Relaxed surfaces of PbIn3Gd12O24 (R-3)

Miller indices refer to the conventional cell with roughly a = 9.7 Å, c = 22.4 Å. A slab's termination, or an adsorbate's site, needn't be the most stable one. Unless it was free, the lattice is the bulk crystal's, which may come from another functional.

A (0001) slab (24 Gd, 6 In, 48 O and 2 Pb atoms, net moment 0.2 μB), relaxed in r2SCAN with the first 36 atoms held:
80
Lattice="9.7372 0 0 -4.8686 8.4327 0 0 0 29.4473" pbc="T T F"
Gd 7.308 0.343 12.08
Gd 1.512 1.932 12.08
O 0.634 4.06 12.064
O -1.67 5.854 12.064
Gd 5.786 6.157 12.08
O 1.036 6.952 12.064
In 4.869 2.811 12.499
O -0.634 1.562 12.935
Gd -1.512 3.689 12.919
Gd 2.429 5.279 12.919
O 3.833 7.103 12.935
Gd -0.918 7.897 12.919
O -3.199 8.201 12.935
O 5.629 1.043 13.579
O 2.957 3.036 13.579
O 6.02 4.354 13.579
In 0 0 14.311
O -1.257 3.95 15.136
O 2.077 5.369 15.136
O -0.82 7.546 15.136
O 8.063 0.246 15.683
O 1.05 1.327 15.683
O 5.492 6.86 15.683
Gd 5.769 0.611 15.79
Gd 2.514 3.131 15.79
Gd 6.323 4.69 15.79
Pb 0 5.622 16.222
Gd -0.9 2.2 16.654
Gd 3.414 6.553 16.654
Gd -2.514 8.113 16.654
O 3.819 1.484 16.762
O 6.542 2.565 16.762
O 4.245 4.383 16.762
O 0.82 3.697 17.309
O -2.077 5.874 17.309
O 1.257 7.294 17.309
O -0.758 1.823 7.863
O 3.668 6.865 7.863
O -2.911 8.177 7.863
O 5.586 1.096 8.403
O 3.025 3.047 8.403
O 5.995 4.29 8.403
Gd 0.858 3.27 8.537
Gd -2.466 6.055 8.537
Gd 1.608 7.541 8.537
Pb 0 0 8.695
Gd 3.487 0.984 9.125
Gd 7.141 2.528 9.125
Gd 3.977 4.921 9.125
O -1.053 4.323 9.318
O 1.652 5.359 9.318
O -0.598 7.183 9.318
O 7.822 0.207 9.945
O 1.137 1.555 9.945
O 5.647 6.67 9.945
In 0 5.622 10.672
O 3.713 1.266 11.434
O 6.784 2.583 11.434
O 4.108 4.584 11.434
In 4.869 2.811 18.123
O -0.772 1.831 18.854
O 3.669 6.848 18.854
O -2.897 8.186 18.854
O 5.461 1.246 19.521
O 3.217 3.081 19.521
O 5.928 4.106 19.521
Gd 0.933 3.376 19.579
Gd -2.411 5.937 19.579
Gd 1.478 7.553 19.579
In 0 0 20.086
Gd 3.235 0.872 20.262
Gd 7.365 2.366 20.262
Gd 4.006 5.195 20.262
O -1.045 4.248 20.551
O 1.712 5.404 20.551
O -0.667 7.214 20.551
O 7.775 0.284 20.875
O 1.227 1.557 20.875
O 5.604 6.592 20.875
In 0 5.622 21.935

A (11-20) slab (36 Gd, 9 In, 72 O and 3 Pb atoms, net moment 2.1 μB), relaxed in r2SCAN with the first 54 atoms held:
120
Lattice="9.33 0 0 -0.8321 13.4599 0 0 0 30.7011" pbc="T T F"
Gd 8.05 7.178 11.994
O 7.919 2.765 12.156
O 7.428 9.421 12.152
O 2.836 12.99 12.394
O 3.23 6.277 12.559
Gd 1.013 11.732 12.837
Gd 2.843 1.717 12.921
Gd 1.406 5.013 12.911
Gd 2.403 8.458 12.995
O 1.019 0.453 13.274
O 0.581 7.2 13.439
O 5.66 3.965 13.677
O 5.319 10.769 13.681
Gd 4.697 13.012 13.839
Gd 5.155 6.247 13.896
O 7.455 0.68 14.094
O 7.123 7.311 14.199
O 2.518 3.567 14.315
O 2.187 10.357 14.301
Gd 7.232 9.654 14.433
Gd 7.613 2.991 14.45
O -0.539 11.269 14.531
O -0.212 4.668 14.59
O 4.26 1.259 14.717
O 3.933 8.043 14.727
Pb 0 0 15.351
In 4.417 3.335 15.351
In -0.416 6.73 15.351
In 4.081 10.125 15.351
O 4.564 5.417 15.974
O 4.238 12.201 15.984
O 8.71 8.792 16.111
O 9.037 2.191 16.17
Gd 1.266 3.806 16.268
Gd 0.885 10.468 16.251
O 6.311 3.103 16.401
O 5.98 9.893 16.386
O 1.375 6.149 16.502
O 1.042 12.78 16.607
Gd 3.343 7.213 16.805
Gd 3.801 0.448 16.862
O 3.179 2.691 17.02
O 2.838 9.495 17.024
O 7.917 6.26 17.262
O 7.479 13.007 17.427
Gd 6.095 5.002 17.706
Gd 7.092 8.447 17.79
Gd 5.655 11.743 17.78
Gd 7.484 1.728 17.864
O 5.268 7.183 18.142
O 5.662 0.47 18.307
O 1.07 4.039 18.549
O 0.579 10.695 18.545
Gd 0.448 6.282 18.708
O 7.587 13.155 7.659
Gd 5.837 11.939 8.224
Gd 7.619 1.716 8.298
O 5.977 0.487 8.825
O 1.021 4.081 8.832
O 0.701 10.753 8.87
Gd 0.106 12.888 9.058
Gd 0.611 6.321 9.161
O 2.385 7.505 9.244
O 2.796 0.607 9.337
O 7.233 3.524 9.473
O 6.833 10.664 9.524
Gd 2.799 2.897 9.639
O 4.044 11.384 9.613
Gd 2.472 9.735 9.697
O 9.06 1.304 9.878
O 4.194 4.545 9.947
O 8.66 7.919 9.916
In 4.585 0.01 10.426
In 8.651 9.998 10.365
In 9.099 3.444 10.494
Pb 4.269 6.686 10.463
O 0.055 5.502 11.137
O -0.481 12.17 11.113
O 4.392 2.045 11.236
Gd 5.895 3.744 11.309
O 3.938 8.96 11.351
Gd 5.523 10.551 11.417
O 1.668 3.128 11.541
O 1.227 9.841 11.548
O 5.59 12.877 11.654
O 6.123 6.035 11.752
Gd 8.404 0.473 11.923
Gd 0.094 12.987 18.778
O 2.375 7.424 18.949
O 2.908 0.583 19.047
O 7.271 3.619 19.153
O 6.83 10.332 19.16
Gd 2.975 2.909 19.285
O 4.56 4.499 19.351
Gd 2.603 9.716 19.392
O 4.106 11.415 19.465
O 8.979 1.29 19.588
O 8.443 7.958 19.564
Pb 4.229 6.774 20.238
In -0.601 10.016 20.207
In -0.153 3.462 20.336
In 3.913 13.45 20.275
O -0.162 5.541 20.785
O 4.304 8.915 20.754
O -0.562 12.156 20.823
Gd 6.026 3.725 21.004
O 4.454 2.076 21.088
Gd 5.699 10.563 21.063
O 1.664 2.796 21.177
O 1.265 9.936 21.228
O 5.702 12.853 21.364
O 6.113 5.954 21.457
Gd 7.887 7.139 21.54
Gd 8.392 0.572 21.643
O 7.796 2.707 21.831
O 7.477 9.379 21.869
O 2.521 12.972 21.876
Gd 0.878 11.744 22.403
Gd 2.661 1.521 22.477
O 0.91 0.305 23.042

A (0001) slab (24 Gd, 6 In, 48 O and 2 Pb atoms, net moment 0.2 μB), relaxed in r2SCAN with the first 36 atoms held:
80
Lattice="9.7372 0 0 -4.8686 8.4327 0 0 0 29.5397" pbc="T T F"
O 0.624 4.049 11.953
O -1.674 5.868 11.953
O 1.05 6.948 11.953
Gd 7.382 0.32 12.06
Gd 1.455 1.88 12.06
Gd 5.769 6.233 12.06
Pb 4.869 2.811 12.492
Gd -1.455 3.742 12.924
Gd 2.355 5.302 12.924
Gd -0.9 7.821 12.924
O -0.624 1.573 13.032
O 3.819 7.106 13.032
O -3.195 8.187 13.032
O 5.688 0.886 13.579
O 2.792 3.063 13.579
O 6.125 4.483 13.579
In 0 0 14.404
O -1.151 4.079 15.136
O 1.912 5.396 15.136
O -0.761 7.39 15.136
O 8.067 0.232 15.78
Gd 5.786 0.536 15.796
O 1.036 1.33 15.78
Gd 2.439 3.154 15.796
Gd 6.38 4.743 15.796
O 5.503 6.871 15.78
In 0 5.622 16.215
Gd -0.918 2.275 16.635
Gd 3.357 6.5 16.635
Gd -2.439 8.09 16.635
O 3.833 1.481 16.651
O 6.538 2.579 16.651
O 4.235 4.373 16.651
O 0.761 3.853 17.295
O -1.912 5.847 17.295
O 1.151 7.165 17.295
O -0.759 1.825 7.869
O 3.667 6.862 7.869
O -2.908 8.178 7.869
O 5.589 1.1 8.344
O 3.027 3.043 8.344
O 5.99 4.29 8.344
Gd 0.84 3.217 8.523
Gd -2.502 6.097 8.523
Gd 1.663 7.551 8.523
In 0 0 8.677
Gd 3.465 0.97 9.016
Gd 7.165 2.516 9.016
Gd 3.976 4.947 9.016
O -1.068 4.312 9.279
O 1.668 5.351 9.279
O -0.6 7.202 9.279
O 7.824 0.247 9.959
O 1.17 1.533 9.959
O 5.612 6.653 9.959
In 0 5.622 10.567
O 3.73 1.27 11.49
O 6.772 2.596 11.49
O 4.103 4.567 11.49
In 4.869 2.811 18.017
O -0.783 1.86 18.836
O 3.65 6.824 18.836
O -2.866 8.181 18.836
O 5.465 1.247 19.431
O 3.217 3.076 19.431
O 5.924 4.109 19.431
Gd 0.913 3.454 19.524
Gd -2.334 5.915 19.524
Gd 1.421 7.496 19.524
Pb 0 0 20.088
Gd 3.292 0.877 20.219
Gd 7.332 2.413 20.219
Gd 3.982 5.143 20.219
O -1.065 4.236 20.482
O 1.733 5.392 20.482
O -0.667 7.237 20.482
O 7.746 0.292 20.87
O 1.248 1.578 20.87
O 5.611 6.562 20.87
In 0 5.622 22.076

A (2-1-13) slab (36 Gd, 9 In, 72 O and 3 Pb atoms, net moment 1 μB), relaxed in r2SCAN with the first 46 atoms held:
120
Lattice="9.33 0 0 4.2489 16.0817 0 0 0 28.0235" pbc="T T F"
Gd 5.134 1.958 11.835
O 3.71 3.855 11.843
O 9.079 10.382 11.765
O 9.873 7.161 12.092
In 8.082 8.449 12.138
O 6.291 9.738 12.184
O 12.454 13.043 12.433
Gd 11.03 14.941 12.44
O 7.085 6.516 12.511
Gd 10.901 11.311 12.721
O 5.934 15.305 12.907
O 9.077 16.05 13.001
Gd 8.946 5.213 13.135
O 3.101 9.565 13.07
In 7.834 14.267 13.129
Gd 2.511 7.33 13.185
O 6.596 12.481 13.243
O 8.487 2.925 13.297
O 9.728 13.216 13.358
Gd 0.574 1.103 13.632
O 4.436 6.103 13.718
Gd 4.682 13.63 13.941
O 12.535 15.515 14.022
O 5.291 2.601 14.084
Pb 3.417 4.027 14.175
O 1.542 5.454 14.267
O 7.878 8.621 14.328
Gd 6.4 10.506 14.409
O 2.398 1.952 14.633
Gd 6.26 6.952 14.718
O 10.684 10.921 14.993
O 7.677 5.13 15.054
O 4.486 11.656 15.107
Gd 4.323 0.725 15.165
Gd 7.218 2.842 15.215
In 3.248 9.87 15.221
O 11.336 8.086 15.349
O 7.981 14.571 15.281
O 5.148 8.832 15.444
Gd 9.511 12.825 15.629
O 9.079 1.539 15.84
Gd 9.383 9.196 15.91
O 7.958 11.093 15.917
O 4.792 14.399 16.167
In 12.331 15.687 16.213
O 6.291 0.894 16.259
O 4.963 2.82 7.878
O 10.147 15.719 8.16
In 4.312 0.999 8.296
O 7.975 5.81 8.376
O 7.349 15.433 8.54
Gd 6.655 7.554 8.551
Gd 6.617 3.961 8.68
O 8.104 2.276 9.008
O 10.935 8.105 9.044
O 4.789 8.642 8.993
Gd 8.964 13.928 9.086
Gd 7.715 0.112 9.194
In 3.42 7.031 9.207
O 8.621 11.734 9.202
O 2.267 5.298 9.265
O 5.366 5.918 9.297
Gd 9.868 9.955 9.658
Gd 9.65 6.348 9.788
O 4.35 14.787 9.788
O 8.142 8.333 9.93
O 11.001 14.053 10.206
O 3.557 1.468 10.289
O 5.159 11.684 10.304
Pb 3.487 12.9 10.314
Gd 2.201 3.382 10.362
O 11.739 10.966 10.497
Gd 6.27 15.751 10.57
O 6.439 3.672 10.934
O 9.582 4.403 11.043
Gd 4.335 9.576 11.047
O 7.763 13.969 10.961
In 8.349 2.633 11.125
Gd 7.222 11.701 11.14
O 7.041 0.782 11.224
O 0.882 1.561 11.282
O 3.785 7.34 11.295
Gd 5.263 5.588 11.593
O 3.182 4.172 16.466
Gd 1.803 6.152 16.564
O 11.321 13.825 16.57
Gd 1.605 2.455 16.771
O 5.992 6.428 16.936
O 3.082 0.753 17.074
O 9.168 7.18 17.071
In 7.892 5.465 17.209
O 6.684 3.658 17.32
Gd 3.844 12.421 17.263
Gd 6.755 14.496 17.336
O 9.792 4.344 17.465
O 3.419 10.081 17.47
Gd 4.919 8.307 17.664
O 8.716 13.396 17.74
Gd 4.696 4.728 17.941
O 9.569 9.821 17.99
O 3.413 6.6 18.05
O 5.794 12.597 18.072
O 12.284 15.872 18.412
Gd 6.489 1.709 18.544
Pb 7.553 11.288 18.501
O 6.65 8.998 18.75
Gd 10.49 14.212 18.669
O 1.476 2.179 19.127
O 4.546 2.82 19.083
O 11.663 12.4 19.115
In 3.434 1.04 19.162
Gd 8.623 8.01 19.201
Gd 11.248 10.195 19.214
O 5.255 0.03 19.403
O 8.165 5.74 19.365
O 6.296 15.545 19.394
Gd 9.41 3.99 19.61
Gd 0.186 0.468 19.8
O 8.169 2.286 19.956
O 10.237 8.724 20.387

A (01-12) slab (24 Gd, 6 In, 48 O and 2 Pb atoms), relaxed in r2SCAN with the first 30 atoms held:
80
Lattice="9.33 0 0 0 9.7372 0 0 0 28.3394" pbc="T T F"
Pb 0 0 11.729
In 4.665 4.869 11.729
Gd 5.529 1.512 12.177
O 3.668 2.957 12.199
Gd 0.906 6.323 12.212
O 8.311 7.661 12.182
O 6.456 3.717 12.31
O 1.875 8.48 12.409
O 0.315 4.245 13.042
O 5.07 9.103 12.988
Gd 6.487 7.308 13.446
Gd 1.846 2.514 13.457
O 4.869 5.629 13.79
O 0.293 0.82 13.919
O 6.151 1.67 14.42
O 1.411 6.542 14.494
Gd 6.347 3.951 14.652
Gd 1.717 8.837 14.72
O 3.019 1.05 14.832
O 7.599 5.904 14.892
In 4.913 0 15.064
In 0.168 4.869 15.124
O 6.812 8.701 15.296
O 2.062 3.819 15.356
Gd 8.064 0.918 15.535
Gd 3.364 5.769 15.467
O 3.67 8.063 15.694
O 8.26 3.199 15.768
O 4.788 4.049 16.268
O 0.212 8.977 16.397
O 1.268 6.496 7.641
O 5.783 1.684 7.758
Gd 1.444 8.662 7.929
O 2.573 0.869 8.113
Gd 6.147 3.825 8.095
O 7.307 5.734 8.091
In 9.279 4.976 8.368
In 4.482 0.133 8.507
O 1.744 3.991 8.72
O 8.083 3.141 8.822
Gd 7.595 0.852 8.862
Gd 3.019 5.761 8.943
O 3.256 8.018 9.004
O 6.197 8.838 8.956
O 9.006 8.853 9.063
O 4.567 4.158 9.543
Gd 2.731 2.415 9.934
Gd 7.409 7.208 9.896
O 9.004 5.526 10.414
O 4.144 0.659 10.546
O 7.314 1.415 10.91
O 2.863 6.002 11.122
Gd 8.452 3.451 11.238
O 5.631 6.742 11.23
O 1.03 2.229 11.253
Gd 3.809 8.259 11.315
Gd 3.207 2.372 16.703
Gd 7.925 7.298 16.717
O 4.746 0.632 17.137
O 0.055 5.522 17.172
O 7.915 1.122 17.832
O 3.264 5.966 17.796
O 1.396 1.992 17.901
O 6.061 6.834 17.898
Gd 8.81 3.354 18.007
Gd 4.111 8.248 17.978
Pb 5.014 4.787 18.503
In 0.379 9.668 18.532
Gd 5.946 1.407 18.809
O 6.757 3.602 18.754
Gd 1.237 6.328 18.844
O 2.118 8.44 18.764
O 4.007 2.82 18.934
O 8.643 7.684 18.971
O 0.861 4.293 19.676
O 5.528 9.132 19.653
Gd 1.955 2.48 20.02
Gd 6.662 7.369 19.993
O 0.469 1.044 20.277
O 5.131 5.858 20.285
